Relaxed structures: Si0.125Ge0.875/Si0.9375Sn0.0625 on Si0.5Ge0.5(001)

Each layer is strained to the substrate's lattice, and an alloy is one quasirandom cell.

A superlattice of the two layers (Ge41Si53Sn2), relaxed in r2SCAN:
96
Lattice="7.8362 0 0 0 7.8362 0 0 0 33.4288" pbc="T T T"
Ge 3.92 3.922 0.634
Ge 0.001 3.926 0.668
Si 0.023 7.831 0.707
Ge 3.897 7.834 0.673
Si 1.945 0 2.079
Ge 1.97 3.92 2.093
Ge 5.868 3.92 2.095
Ge 5.895 7.835 2.086
Ge 1.986 1.93 3.507
Ge 5.851 1.957 3.534
Ge 1.96 5.908 3.498
Ge 5.878 5.88 3.525
Ge 0.006 1.957 4.938
Si 3.913 1.953 4.936
Ge 3.913 5.884 4.948
Ge 0.006 5.88 4.956
Ge 0.001 0.01 6.388
Ge 3.918 0.031 6.358
Ge 0.005 3.909 6.384
Ge 3.914 3.888 6.354
Ge 1.968 0.011 7.811
Ge 5.868 0.011 7.811
Ge 1.965 3.907 7.817
Ge 5.873 3.907 7.817
Ge 1.96 5.88 9.238
Ge 5.877 5.885 9.245
Ge 1.983 1.956 9.27
Ge 5.854 1.951 9.277
Ge 0.005 1.929 10.697
Si 3.913 1.955 10.675
Ge 0.005 5.907 10.697
Ge 3.914 5.88 10.675
Si 0.028 0.006 12.12
Ge 3.888 0.028 12.094
Ge 0.001 3.912 12.106
Ge 3.916 3.889 12.078
Si 1.939 0.009 13.502
Ge 5.897 0.01 13.491
Ge 1.966 3.907 13.532
Ge 5.869 3.906 13.53
Ge 1.957 5.912 14.915
Ge 5.876 5.89 14.929
Ge 1.978 1.922 14.952
Ge 5.855 1.944 14.968
Si 3.916 1.941 16.371
Ge 7.835 1.947 16.389
Ge 3.917 5.894 16.363
Ge 7.834 5.887 16.373
Si 3.923 3.897 17.706
Si 7.829 3.92 17.748
Si 3.918 0.02 17.751
Si 7.834 7.831 17.782
Si 1.97 3.918 19.04
Si 5.863 3.918 19.085
Si 1.967 7.833 19.103
Si 5.866 7.834 19.109
Si 1.971 1.99 20.397
Si 5.863 1.963 20.44
Si 1.967 5.843 20.412
Si 5.866 5.871 20.454
Si 0.02 1.982 21.725
Si 3.894 1.98 21.785
Si 0.02 5.85 21.77
Si 3.894 5.852 21.791
Si 0.111 0.026 23.023
Si 3.798 0 23.078
Si 0.003 3.885 23.131
Si 3.914 3.915 23.182
Si 1.929 0.025 24.499
Sn 5.895 0.023 24.514
Si 1.935 3.898 24.507
Si 5.902 3.887 24.514
Si 1.843 5.877 25.796
Si 1.953 1.968 25.907
Si 6.003 5.749 25.907
Si 5.876 2.079 26.017
Si 0.021 1.985 27.304
Si 3.894 1.993 27.317
Si 0.032 5.852 27.296
Sn 3.895 5.855 27.303
Si 0.004 0.004 28.626
Si 3.919 0.121 28.731
Si 0.034 3.915 28.681
Si 3.893 3.807 28.801
Si 1.938 0.025 30.021
Si 5.903 0.024 30.017
Si 5.91 3.898 30.049
Si 1.932 3.897 30.094
Si 1.925 1.941 31.416
Si 5.916 1.946 31.403
Si 1.952 5.897 31.371
Si 5.888 5.894 31.361
Si 3.92 1.947 32.698
Si 0.002 5.916 32.731
Si 3.92 5.892 32.69
Si 0.002 1.923 32.778
